Relaxed structures from a DFT study of an adlayer of N(CH3)2 on Si-terminated TaSi2(10-12)

They can include metastable forms and reference structures, such as a clean host or a free molecule. Learned potentials proposed many of the starting structures, and made any amorphous part.

A slab (C6H18N3Si60Ta27), relaxed in rev-vdW-DF2 with the first 45 atoms held:
114
Lattice="14.3049 0 0 -4.6427 10.6756 0 0 0 25" pbc="T T F"
Si 10.787 1.638 6
Si 6.519 2.264 6.038
Si -0.298 5.197 6
Si 9.74 5.822 6.038
Si 2.923 8.755 6
Si -1.344 9.381 6.038
Si 13.721 0.529 6.488
Si 2.636 4.087 6.488
Si 5.857 7.646 6.488
Ta 8.317 0.564 6.88
Si 4.068 1.101 6.86
Ta 11.538 4.123 6.88
Si 7.289 4.66 6.86
Ta 0.454 7.681 6.88
Si 10.509 8.218 6.86
Ta 0.257 3.004 7.31
Ta 3.478 6.563 7.31
Ta 6.698 10.121 7.31
Ta 1.67 0.107 7.74
Ta 4.891 3.665 7.74
Ta 8.112 7.224 7.74
Si 9.069 3.049 7.759
Si -2.015 6.607 7.759
Si 1.205 10.166 7.759
Si 12.182 1.921 8.132
Si 1.098 5.48 8.132
Si 4.319 9.038 8.132
Si 6.761 2.045 8.581
Si 2.493 2.671 8.62
Si 9.981 5.604 8.581
Si 5.714 6.229 8.62
Si -1.103 9.162 8.581
Si 8.935 9.788 8.62
Si 9.695 0.936 9.069
Si -1.389 4.494 9.069
Si 1.831 8.053 9.069
Si 0.042 1.508 9.442
Si 3.263 5.067 9.442
Si 6.483 8.625 9.442
Ta 4.291 0.971 9.461
Ta 7.512 4.53 9.461
Ta 10.733 8.088 9.461
Ta 10.536 3.411 9.891
Ta -0.548 6.97 9.891
Ta 2.672 10.528 9.891
Ta 11.95 0.518 10.3
Si 5.058 3.438 10.308
Ta 0.869 4.072 10.28
Si 8.265 7.001 10.296
Ta 4.082 7.632 10.29
Si -2.798 10.561 10.322
Si 8.182 2.315 10.696
Si 11.391 5.873 10.707
Si 0.303 9.448 10.707
Si 12.767 3.072 11.146
Si 1.681 6.624 11.134
Si 5.927 6.019 11.207
Si 9.146 9.587 11.213
Si 4.925 10.194 11.163
Si 2.671 2.44 11.287
Si 8.868 4.931 11.742
Si -2.209 8.498 11.741
Si 5.616 1.357 11.776
Ta 0.27 1.406 11.997
Ta 3.496 4.981 12.007
Ta 6.735 8.521 12.017
Si 2.565 8.992 12.129
Si 10.387 1.918 12.202
Si -0.745 5.493 12.179
Ta 6.524 3.81 12.393
Ta 9.733 7.382 12.374
Ta 3.329 0.229 12.451
Ta 7.9 0.856 12.807
Si 12.208 0.282 12.941
Si 1.05 3.915 12.875
Ta 11.126 4.424 12.881
Si 4.391 7.374 12.928
Ta 0.052 7.984 12.892
Si 4.151 2.8 13.206
Si 7.268 6.249 13.23
Si -3.827 9.818 13.237
Si 12.898 2.695 13.537
Si 1.886 6.335 13.537
Si 8.753 3.211 13.564
Si -2.354 6.786 13.59
Si 4.891 9.728 13.573
Si 1.094 10.28 13.555
N 3.568 1.712 14.57
H 1.454 1.979 14.608
N 9.888 3.9 14.843
N -1.18 7.482 14.837
H 9.06 5.846 15.103
H -1.982 9.436 15.092
H 5.614 1.547 15.201
H 10.627 1.919 15.157
H -0.452 5.499 15.15
C 2.305 1.961 15.293
C 4.604 1.574 15.626
C 10.394 2.824 15.733
C 9.454 5.019 15.705
C -0.663 6.41 15.726
C -1.58 8.615 15.698
H 2.347 2.919 15.846
H 2.146 1.144 16.018
H 4.436 0.65 16.203
H 11.31 3.17 16.24
H 0.265 6.754 16.21
H -0.692 8.978 16.242
H 4.543 2.438 16.314
H 10.323 5.388 16.275
H 8.673 4.686 16.413
H -2.348 8.297 16.427
H 9.63 2.571 16.489
H -1.412 6.172 16.504

A slab (C6H18N3Si60Ta27), relaxed in rev-vdW-DF2 with the first 45 atoms held:
114
Lattice="14.3049 0 0 -4.6427 10.6756 0 0 0 25" pbc="T T F"
Si 10.787 1.638 6
Si 6.519 2.264 6.038
Si -0.298 5.197 6
Si 9.74 5.822 6.038
Si 2.923 8.755 6
Si -1.344 9.381 6.038
Si 13.721 0.529 6.488
Si 2.636 4.087 6.488
Si 5.857 7.646 6.488
Ta 8.317 0.564 6.88
Si 4.068 1.101 6.86
Ta 11.538 4.123 6.88
Si 7.289 4.66 6.86
Ta 0.454 7.681 6.88
Si 10.509 8.218 6.86
Ta 0.257 3.004 7.31
Ta 3.478 6.563 7.31
Ta 6.698 10.121 7.31
Ta 1.67 0.107 7.74
Ta 4.891 3.665 7.74
Ta 8.112 7.224 7.74
Si 9.069 3.049 7.759
Si -2.015 6.607 7.759
Si 1.205 10.166 7.759
Si 12.182 1.921 8.132
Si 1.098 5.48 8.132
Si 4.319 9.038 8.132
Si 6.761 2.045 8.581
Si 2.493 2.671 8.62
Si 9.981 5.604 8.581
Si 5.714 6.229 8.62
Si -1.103 9.162 8.581
Si 8.935 9.788 8.62
Si 9.695 0.936 9.069
Si -1.389 4.494 9.069
Si 1.831 8.053 9.069
Si 0.042 1.508 9.442
Si 3.263 5.067 9.442
Si 6.483 8.625 9.442
Ta 4.291 0.971 9.461
Ta 7.512 4.53 9.461
Ta 10.733 8.088 9.461
Ta 10.536 3.411 9.891
Ta -0.548 6.97 9.891
Ta 2.672 10.528 9.891
Ta 11.944 0.518 10.301
Si 5.055 3.449 10.301
Ta 0.862 4.076 10.293
Si 8.267 7.002 10.299
Ta 4.081 7.631 10.297
Si -2.816 10.559 10.291
Si 8.185 2.312 10.698
Si 11.394 5.872 10.711
Si 0.313 9.434 10.701
Si 12.777 3.068 11.15
Si 1.685 6.618 11.134
Si 5.938 6.029 11.206
Si 9.139 9.588 11.228
Si 4.911 10.191 11.179
Si 2.679 2.49 11.327
Si 5.651 1.35 11.713
Si 8.878 4.934 11.741
Si -2.203 8.473 11.733
Ta 0.303 1.403 12.01
Ta 3.532 4.984 11.986
Ta 6.733 8.526 12.018
Si 10.383 1.917 12.2
Si -0.715 5.48 12.189
Si 2.509 9.033 12.188
Ta 3.317 0.218 12.333
Ta 6.53 3.812 12.363
Ta 9.735 7.375 12.375
Ta 7.884 0.868 12.826
Si 12.211 0.265 12.943
Si 1.12 3.883 12.926
Ta 11.138 4.415 12.883
Si 4.367 7.385 12.932
Ta 0.056 7.996 12.889
Si 7.269 6.249 13.228
Si -3.768 9.811 13.207
Si 4.196 2.722 13.321
Si 12.893 2.666 13.535
Si 1.889 6.332 13.525
Si 8.749 3.216 13.565
Si -2.337 6.779 13.585
Si 4.865 9.72 13.584
Si 0.963 10.436 13.628
N 9.889 3.904 14.84
N -1.173 7.481 14.839
N 3.877 2.805 15.035
H 9.059 5.851 15.097
H -2.064 9.392 15.101
H 2.913 0.942 15.163
H 10.617 1.92 15.163
H 4.788 4.695 15.24
H -0.41 5.509 15.153
C 10.388 2.828 15.735
C 9.453 5.025 15.7
C -0.64 6.416 15.727
C -1.596 8.604 15.701
C 3.073 1.846 15.766
C 4.152 4.003 15.81
H 2.075 2.264 16.015
H 3.213 4.533 16.077
H 11.304 3.173 16.242
H 0.279 6.776 16.216
H -0.713 9.025 16.21
H 10.322 5.395 16.271
H 8.673 4.692 16.407
H 9.621 2.582 16.49
H -1.388 6.163 16.502
H -2.323 8.257 16.458
H 3.57 1.556 16.712
H 4.672 3.74 16.75

A slab (C8H24N4Si60Ta27), relaxed in rev-vdW-DF2 with the first 45 atoms held:
123
Lattice="14.3049 0 0 -4.6427 10.6756 0 0 0 25" pbc="T T F"
Si 10.787 1.638 6
Si 6.519 2.264 6.038
Si -0.298 5.197 6
Si 9.74 5.822 6.038
Si 2.923 8.755 6
Si -1.344 9.381 6.038
Si 13.721 0.529 6.488
Si 2.636 4.087 6.488
Si 5.857 7.646 6.488
Ta 8.317 0.564 6.88
Si 4.068 1.101 6.86
Ta 11.538 4.123 6.88
Si 7.289 4.66 6.86
Ta 0.454 7.681 6.88
Si 10.509 8.218 6.86
Ta 0.257 3.004 7.31
Ta 3.478 6.563 7.31
Ta 6.698 10.121 7.31
Ta 1.67 0.107 7.74
Ta 4.891 3.665 7.74
Ta 8.112 7.224 7.74
Si 9.069 3.049 7.759
Si -2.015 6.607 7.759
Si 1.205 10.166 7.759
Si 12.182 1.921 8.132
Si 1.098 5.48 8.132
Si 4.319 9.038 8.132
Si 6.761 2.045 8.581
Si 2.493 2.671 8.62
Si 9.981 5.604 8.581
Si 5.714 6.229 8.62
Si -1.103 9.162 8.581
Si 8.935 9.788 8.62
Si 9.695 0.936 9.069
Si -1.389 4.494 9.069
Si 1.831 8.053 9.069
Si 0.042 1.508 9.442
Si 3.263 5.067 9.442
Si 6.483 8.625 9.442
Ta 4.291 0.971 9.461
Ta 7.512 4.53 9.461
Ta 10.733 8.088 9.461
Ta 10.536 3.411 9.891
Ta -0.548 6.97 9.891
Ta 2.672 10.528 9.891
Ta 11.946 0.52 10.296
Si 5.056 3.454 10.298
Ta 0.86 4.079 10.29
Si 8.273 6.997 10.293
Ta 4.083 7.631 10.294
Si -2.82 10.553 10.286
Si 8.18 2.311 10.71
Si 11.393 5.871 10.712
Si 0.319 9.423 10.71
Si 12.777 3.058 11.14
Si 1.683 6.618 11.132
Si 4.911 10.178 11.146
Si 5.932 6.032 11.214
Si 9.137 9.585 11.226
Si 2.673 2.492 11.285
Si 5.675 1.345 11.728
Si 8.871 4.93 11.738
Si -2.213 8.474 11.734
Ta 0.303 1.399 12.008
Ta 3.527 4.987 11.974
Ta 6.74 8.515 12.012
Si 10.371 1.911 12.189
Si -0.726 5.474 12.188
Si 2.497 9.034 12.189
Ta 3.291 0.237 12.338
Ta 6.519 3.816 12.363
Ta 9.731 7.373 12.373
Si 12.218 0.293 12.927
Ta 7.909 0.846 12.885
Si 1.114 3.895 12.919
Ta 11.128 4.408 12.879
Si 4.345 7.428 12.921
Ta 0.042 7.968 12.878
Si 7.282 6.239 13.228
Si -3.769 9.807 13.209
Si 4.092 2.758 13.309
Si 12.942 2.724 13.533
Si 1.898 6.325 13.524
Si 5.073 9.835 13.537
Si 8.749 3.222 13.573
Si -2.339 6.771 13.584
Si 0.857 10.346 13.6
N 6.716 0.328 14.849
N 9.895 3.923 14.847
N -1.184 7.466 14.853
N 3.657 2.873 15.007
H -0.413 5.496 15.147
H 9.075 5.872 15.105
H 2.73 8.983 15.107
H -2.065 9.379 15.123
H 2.8 0.96 15.155
H 10.634 1.944 15.164
H 6.059 2.324 15.193
H 4.523 4.78 15.229
C 2.841 1.908 15.713
C 10.418 2.856 15.735
C 9.474 5.047 15.707
C -0.647 6.397 15.729
C -1.615 8.578 15.721
C 2.562 9.89 15.701
C 6.409 1.455 15.754
H 1.796 2.265 15.834
C 3.85 4.094 15.765
H 2.888 4.624 15.938
H 11.346 3.204 16.218
H 0.274 6.755 16.219
H 3.511 10.187 16.178
H 7.331 1.73 16.296
H 10.349 5.418 16.267
H -0.737 8.986 16.252
H 8.699 4.721 16.425
H 5.639 1.164 16.493
H 9.673 2.616 16.516
H -1.39 6.135 16.505
H -2.356 8.229 16.463
H 1.818 9.665 16.488
H 3.251 1.71 16.724
H 4.29 3.867 16.756

A slab (C8H24N4Si60Ta27), relaxed in rev-vdW-DF2 with the first 45 atoms held:
123
Lattice="14.3049 0 0 -4.6427 10.6756 0 0 0 25" pbc="T T F"
Si 10.787 1.638 6
Si 6.519 2.264 6.038
Si -0.298 5.197 6
Si 9.74 5.822 6.038
Si 2.923 8.755 6
Si -1.344 9.381 6.038
Si 13.721 0.529 6.488
Si 2.636 4.087 6.488
Si 5.857 7.646 6.488
Ta 8.317 0.564 6.88
Si 4.068 1.101 6.86
Ta 11.538 4.123 6.88
Si 7.289 4.66 6.86
Ta 0.454 7.681 6.88
Si 10.509 8.218 6.86
Ta 0.257 3.004 7.31
Ta 3.478 6.563 7.31
Ta 6.698 10.121 7.31
Ta 1.67 0.107 7.74
Ta 4.891 3.665 7.74
Ta 8.112 7.224 7.74
Si 9.069 3.049 7.759
Si -2.015 6.607 7.759
Si 1.205 10.166 7.759
Si 12.182 1.921 8.132
Si 1.098 5.48 8.132
Si 4.319 9.038 8.132
Si 6.761 2.045 8.581
Si 2.493 2.671 8.62
Si 9.981 5.604 8.581
Si 5.714 6.229 8.62
Si -1.103 9.162 8.581
Si 8.935 9.788 8.62
Si 9.695 0.936 9.069
Si -1.389 4.494 9.069
Si 1.831 8.053 9.069
Si 0.042 1.508 9.442
Si 3.263 5.067 9.442
Si 6.483 8.625 9.442
Ta 4.291 0.971 9.461
Ta 7.512 4.53 9.461
Ta 10.733 8.088 9.461
Ta 10.536 3.411 9.891
Ta -0.548 6.97 9.891
Ta 2.672 10.528 9.891
Ta 11.943 0.538 10.349
Si 5.042 3.433 10.295
Ta 0.86 4.079 10.313
Si 8.271 6.999 10.297
Ta 4.076 7.635 10.301
Si -2.82 10.55 10.297
Si 8.16 2.321 10.714
Si 11.397 5.869 10.713
Si 0.316 9.429 10.715
Si 12.795 3.074 11.122
Si 1.685 6.618 11.146
Si 2.695 2.464 11.216
Si 5.924 6.037 11.207
Si 9.165 9.581 11.154
Si 4.931 10.2 11.162
Si 5.649 1.374 11.737
Si 8.869 4.939 11.742
Si -2.182 8.452 11.705
Ta 0.291 1.371 12.024
Ta 3.522 4.961 12.004
Ta 6.76 8.541 12.022
Si 10.304 1.922 12.126
Si -0.724 5.446 12.205
Si 2.496 9.027 12.18
Ta 3.291 0.25 12.374
Ta 6.501 3.825 12.369
Ta 9.739 7.385 12.376
Ta 7.897 0.846 12.882
Ta 11.111 4.389 12.861
Si 4.342 7.394 12.933
Ta 0.048 7.959 12.887
Si 1.134 3.794 12.962
Si 4.051 2.687 13.228
Si 7.27 6.25 13.219
Si -3.704 9.786 13.202
Si 12.564 2.302 13.337
Si 1.794 6.201 13.525
Si 4.996 9.763 13.514
Si 8.09 10.363 13.479
Si 8.73 3.219 13.572
Si -2.344 6.752 13.578
Si 0.88 10.333 13.58
N 9.882 3.905 14.846
N 6.662 0.367 14.852
N -1.189 7.443 14.85
H 5.841 2.318 15.095
H 9.073 5.862 15.079
H -1.993 9.397 15.13
H 10.568 1.909 15.205
H -0.473 5.453 15.158
H 2.745 9.061 15.185
N 8.046 10.412 15.249
H -0.267 1.351 15.449
H 6.816 8.702 15.383
C 6.241 1.498 15.703
C 9.467 5.043 15.692
C -0.681 6.364 15.734
C -1.604 8.561 15.723
C 2.535 9.98 15.749
C 10.394 2.847 15.751
C 13.616 0.525 16.041
C 7.512 9.29 15.999
H 11.344 3.178 16.203
H 10.344 5.416 16.248
H 0.248 6.699 16.224
H 3.465 10.325 16.23
H 7.117 1.875 16.258
H 8.323 8.606 16.331
H -0.728 8.917 16.292
H 5.468 1.177 16.425
H 8.689 4.729 16.414
H -2.384 8.23 16.436
H -4.486 10.58 16.406
H -1.434 6.127 16.509
H 1.787 9.75 16.531
H 9.658 2.651 16.554
H 13.105 0.953 16.923
H 6.976 9.645 16.9

A slab (C8H24N4Si60Ta27), relaxed in rev-vdW-DF2 with the first 45 atoms held:
123
Lattice="14.3049 0 0 -4.6427 10.6756 0 0 0 25" pbc="T T F"
Si 10.787 1.638 6
Si 6.519 2.264 6.038
Si -0.298 5.197 6
Si 9.74 5.822 6.038
Si 2.923 8.755 6
Si -1.344 9.381 6.038
Si 13.721 0.529 6.488
Si 2.636 4.087 6.488
Si 5.857 7.646 6.488
Ta 8.317 0.564 6.88
Si 4.068 1.101 6.86
Ta 11.538 4.123 6.88
Si 7.289 4.66 6.86
Ta 0.454 7.681 6.88
Si 10.509 8.218 6.86
Ta 0.257 3.004 7.31
Ta 3.478 6.563 7.31
Ta 6.698 10.121 7.31
Ta 1.67 0.107 7.74
Ta 4.891 3.665 7.74
Ta 8.112 7.224 7.74
Si 9.069 3.049 7.759
Si -2.015 6.607 7.759
Si 1.205 10.166 7.759
Si 12.182 1.921 8.132
Si 1.098 5.48 8.132
Si 4.319 9.038 8.132
Si 6.761 2.045 8.581
Si 2.493 2.671 8.62
Si 9.981 5.604 8.581
Si 5.714 6.229 8.62
Si -1.103 9.162 8.581
Si 8.935 9.788 8.62
Si 9.695 0.936 9.069
Si -1.389 4.494 9.069
Si 1.831 8.053 9.069
Si 0.042 1.508 9.442
Si 3.263 5.067 9.442
Si 6.483 8.625 9.442
Ta 4.291 0.971 9.461
Ta 7.512 4.53 9.461
Ta 10.733 8.088 9.461
Ta 10.536 3.411 9.891
Ta -0.548 6.97 9.891
Ta 2.672 10.528 9.891
Ta 11.948 0.52 10.294
Si 5.04 3.442 10.299
Ta 0.868 4.088 10.293
Si 8.266 6.996 10.298
Ta 4.085 7.632 10.288
Si -2.817 10.552 10.299
Si 8.175 2.311 10.715
Si 11.398 5.872 10.711
Si 0.307 9.429 10.717
Si 12.771 3.052 11.134
Si 4.908 10.173 11.137
Si 2.682 2.462 11.232
Si 5.914 6.024 11.221
Si 1.695 6.629 11.182
Si 9.131 9.581 11.222
Si 5.64 1.363 11.741
Si 8.862 4.927 11.737
Si -2.199 8.477 11.749
Ta 0.283 1.395 12.007
Ta 3.51 4.952 11.991
Ta 6.723 8.513 12.014
Si 10.368 1.922 12.206
Si -0.737 5.479 12.191
Si 2.478 9.048 12.179
Ta 3.287 0.25 12.382
Ta 6.504 3.815 12.381
Ta 9.732 7.372 12.38
Si 12.217 0.353 12.919
Ta 7.895 0.859 12.886
Si 1.142 3.992 12.9
Ta 11.118 4.422 12.881
Si 4.3 7.482 12.891
Ta 0.078 7.942 12.871
Si 4.066 2.693 13.216
Si 7.279 6.25 13.22
Si -3.792 9.803 13.212
Si -1.214 2.912 13.529
Si 5.163 9.962 13.534
Si 8.741 3.22 13.589
Si -2.33 6.795 13.589
Si 0.876 10.316 13.598
Si 2.127 6.445 13.836
N 6.671 0.382 14.848
N 9.898 3.939 14.844
N -1.188 7.496 14.854
H 10.699 1.982 15.145
H 5.818 2.318 15.1
H 9.043 5.872 15.112
H -1.978 9.462 15.08
H -0.493 5.518 15.188
H 2.807 9.102 15.162
N 2.627 5.953 15.477
H 1.254 4.348 15.649
H 4.204 7.36 15.642
C 6.233 1.503 15.704
C 10.449 2.88 15.725
C 9.467 5.056 15.709
C -1.595 8.638 15.694
C 2.573 10.004 15.739
C -0.688 6.435 15.758
H 2.954 3.896 15.913
H 4.707 5.663 15.864
C 2.202 4.699 16.076
C 3.89 6.391 16.054
H 11.364 3.253 16.214
H 0.246 6.767 16.237
H 3.493 10.372 16.222
H 7.104 1.892 16.259
H 10.342 5.446 16.257
H -0.716 9.003 16.253
H 5.467 1.166 16.427
H 8.709 4.714 16.438
H -2.377 8.334 16.415
H 9.708 2.609 16.5
H -1.442 6.211 16.537
H 1.832 9.743 16.517
H 3.786 6.509 17.149
H 2.063 4.818 17.167

A slab (C8H24N4Si60Ta27), relaxed in rev-vdW-DF2 with the first 45 atoms held:
123
Lattice="14.3049 0 0 -4.6427 10.6756 0 0 0 25" pbc="T T F"
Si 10.787 1.638 6
Si 6.519 2.264 6.038
Si -0.298 5.197 6
Si 9.74 5.822 6.038
Si 2.923 8.755 6
Si -1.344 9.381 6.038
Si 13.721 0.529 6.488
Si 2.636 4.087 6.488
Si 5.857 7.646 6.488
Ta 8.317 0.564 6.88
Si 4.068 1.101 6.86
Ta 11.538 4.123 6.88
Si 7.289 4.66 6.86
Ta 0.454 7.681 6.88
Si 10.509 8.218 6.86
Ta 0.257 3.004 7.31
Ta 3.478 6.563 7.31
Ta 6.698 10.121 7.31
Ta 1.67 0.107 7.74
Ta 4.891 3.665 7.74
Ta 8.112 7.224 7.74
Si 9.069 3.049 7.759
Si -2.015 6.607 7.759
Si 1.205 10.166 7.759
Si 12.182 1.921 8.132
Si 1.098 5.48 8.132
Si 4.319 9.038 8.132
Si 6.761 2.045 8.581
Si 2.493 2.671 8.62
Si 9.981 5.604 8.581
Si 5.714 6.229 8.62
Si -1.103 9.162 8.581
Si 8.935 9.788 8.62
Si 9.695 0.936 9.069
Si -1.389 4.494 9.069
Si 1.831 8.053 9.069
Si 0.042 1.508 9.442
Si 3.263 5.067 9.442
Si 6.483 8.625 9.442
Ta 4.291 0.971 9.461
Ta 7.512 4.53 9.461
Ta 10.733 8.088 9.461
Ta 10.536 3.411 9.891
Ta -0.548 6.97 9.891
Ta 2.672 10.528 9.891
Ta 11.948 0.52 10.294
Si 5.04 3.441 10.3
Ta 0.868 4.087 10.293
Si 8.267 6.996 10.298
Ta 4.085 7.632 10.287
Si -2.817 10.551 10.299
Si 8.175 2.311 10.715
Si 11.397 5.872 10.711
Si 0.307 9.428 10.717
Si 12.772 3.051 11.134
Si 4.908 10.172 11.136
Si 2.682 2.461 11.233
Si 5.913 6.023 11.221
Si 1.695 6.628 11.182
Si 9.132 9.58 11.223
Si 5.641 1.361 11.742
Si 8.862 4.926 11.737
Si -2.199 8.476 11.749
Ta 0.283 1.394 12.007
Ta 3.51 4.951 11.991
Ta 6.723 8.512 12.013
Si 10.368 1.922 12.205
Si -0.736 5.478 12.19
Si 2.478 9.048 12.177
Ta 3.287 0.249 12.383
Ta 6.504 3.814 12.381
Ta 9.732 7.371 12.38
Si 12.217 0.354 12.919
Ta 7.896 0.858 12.886
Si 1.143 3.992 12.901
Ta 11.118 4.421 12.88
Si 4.3 7.483 12.89
Ta 0.079 7.94 12.871
Si 4.068 2.692 13.216
Si 7.279 6.249 13.22
Si -3.791 9.802 13.213
Si -1.211 2.914 13.529
Si 5.167 9.965 13.533
Si 8.741 3.218 13.59
Si -2.33 6.794 13.589
Si 0.877 10.313 13.599
Si 2.133 6.449 13.84
N 6.675 0.375 14.848
N 9.899 3.937 14.844
N -1.186 7.491 14.854
H 10.7 1.98 15.143
H 5.818 2.309 15.107
H 9.043 5.87 15.113
H -1.974 9.456 15.086
H -0.492 5.511 15.18
H 2.815 9.094 15.155
N 2.639 5.953 15.479
H 4.224 7.352 15.65
C 6.238 1.494 15.708
C 10.45 2.877 15.724
H 1.245 4.368 15.673
C 9.469 5.054 15.709
C -1.59 8.631 15.697
C 2.579 9.995 15.735
H 4.733 5.648 15.794
C -0.684 6.428 15.753
H 2.945 3.88 15.866
C 3.921 6.368 16.034
C 2.215 4.695 16.071
H 11.365 3.25 16.213
H 0.253 6.756 16.229
H 3.499 10.363 16.219
H 7.11 1.884 16.259
H 10.345 5.444 16.255
H -0.709 8.994 16.255
H 5.476 1.153 16.433
H 8.712 4.712 16.44
H -2.37 8.326 16.419
H 9.71 2.606 16.5
H -1.434 6.202 16.535
H 1.838 9.729 16.513
H 3.848 6.446 17.134
H 2.119 4.797 17.168

A slab (C12H36N6Si60Ta27), relaxed in rev-vdW-DF2 with the first 45 atoms held:
141
Lattice="14.3049 0 0 -4.6427 10.6756 0 0 0 25" pbc="T T F"
Si 10.787 1.638 6
Si 6.519 2.264 6.038
Si -0.298 5.197 6
Si 9.74 5.822 6.038
Si 2.923 8.755 6
Si -1.344 9.381 6.038
Si 13.721 0.529 6.488
Si 2.636 4.087 6.488
Si 5.857 7.646 6.488
Ta 8.317 0.564 6.88
Si 4.068 1.101 6.86
Ta 11.538 4.123 6.88
Si 7.289 4.66 6.86
Ta 0.454 7.681 6.88
Si 10.509 8.218 6.86
Ta 0.257 3.004 7.31
Ta 3.478 6.563 7.31
Ta 6.698 10.121 7.31
Ta 1.67 0.107 7.74
Ta 4.891 3.665 7.74
Ta 8.112 7.224 7.74
Si 9.069 3.049 7.759
Si -2.015 6.607 7.759
Si 1.205 10.166 7.759
Si 12.182 1.921 8.132
Si 1.098 5.48 8.132
Si 4.319 9.038 8.132
Si 6.761 2.045 8.581
Si 2.493 2.671 8.62
Si 9.981 5.604 8.581
Si 5.714 6.229 8.62
Si -1.103 9.162 8.581
Si 8.935 9.788 8.62
Si 9.695 0.936 9.069
Si -1.389 4.494 9.069
Si 1.831 8.053 9.069
Si 0.042 1.508 9.442
Si 3.263 5.067 9.442
Si 6.483 8.625 9.442
Ta 4.291 0.971 9.461
Ta 7.512 4.53 9.461
Ta 10.733 8.088 9.461
Ta 10.536 3.411 9.891
Ta -0.548 6.97 9.891
Ta 2.672 10.528 9.891
Ta 11.943 0.516 10.285
Si 5.042 3.439 10.284
Ta 0.862 4.081 10.287
Si 8.272 7.016 10.296
Ta 4.079 7.633 10.289
Si -2.803 10.572 10.299
Si 8.184 2.307 10.705
Si 11.405 5.867 10.703
Si 0.31 9.42 10.719
Si 12.764 3.06 11.134
Si 4.909 10.175 11.122
Si 2.702 2.474 11.221
Si 1.693 6.625 11.186
Si 5.891 6.051 11.28
Si 9.131 9.623 11.288
Si 5.658 1.355 11.729
Si 8.891 4.916 11.736
Si -2.159 8.46 11.745
Ta 0.311 1.43 11.971
Ta 3.523 4.954 11.995
Ta 6.755 8.546 11.976
Si 10.363 1.914 12.183
Si -0.738 5.466 12.177
Si 2.49 9.028 12.18
Ta 6.514 3.796 12.325
Ta 9.744 7.368 12.34
Ta 3.311 0.253 12.357
Si 12.201 0.328 12.917
Ta 7.909 0.856 12.869
Si 1.094 3.908 12.877
Ta 11.128 4.407 12.871
Si 4.288 7.417 12.923
Ta 0.095 7.909 12.893
Si 4.107 2.683 13.184
Si 7.276 6.338 13.306
Si -3.731 9.881 13.312
Si 12.967 2.738 13.524
Si 5.052 9.815 13.5
Si 8.735 3.219 13.579
Si -2.353 6.806 13.582
Si 0.896 10.309 13.585
Si 1.874 6.114 13.835
N 6.676 0.405 14.837
N 9.932 3.885 14.841
N -1.161 7.38 14.873
N 6.749 6.323 14.989
N -4.037 10.079 15.031
H 1.568 1.274 15.112
H 10.624 1.879 15.103
H 5.677 2.263 15.081
H 6.473 4.249 15.134
H -0.62 5.325 15.139
H 2.354 3.539 15.187
H 9.188 5.851 15.172
H 6.969 8.398 15.227
H 2.922 9.184 15.169
H -1.695 9.41 15.21
H 9.288 8.245 15.302
N 2.288 5.628 15.488
H 5.039 5.209 15.579
C 6.145 5.175 15.633
C 0.931 0.631 15.735
C 6.19 1.507 15.686
C 10.436 2.783 15.696
C 9.591 5.007 15.738
C -0.827 6.221 15.737
C 6.534 7.537 15.749
C 2.629 10.074 15.739
C -1.392 8.525 15.773
H 5.451 7.744 15.885
C 9.495 9.177 15.85
H 0.014 1.202 15.999
C 2.363 4.277 16.003
H 8.527 9.636 16.139
H 7.046 1.979 16.198
H 11.378 3.097 16.177
H 2.207 7.607 16.174
H 3.528 10.495 16.222
H 10.504 5.335 16.262
H 0.053 6.461 16.346
H -0.45 8.747 16.305
H 5.48 1.127 16.446
H -1.673 6.007 16.417
H 9.693 2.544 16.48
H 8.848 4.69 16.493
C 2.489 6.611 16.532
H -2.167 8.282 16.524
H 1.901 9.787 16.522
H 3.294 4.118 16.584
H 1.468 0.405 16.678
H 1.508 4.056 16.677
H 6.445 5.12 16.699
H 6.991 7.457 16.756
H 10.03 8.927 16.789
H 3.546 6.646 16.868
H 1.875 6.383 17.427
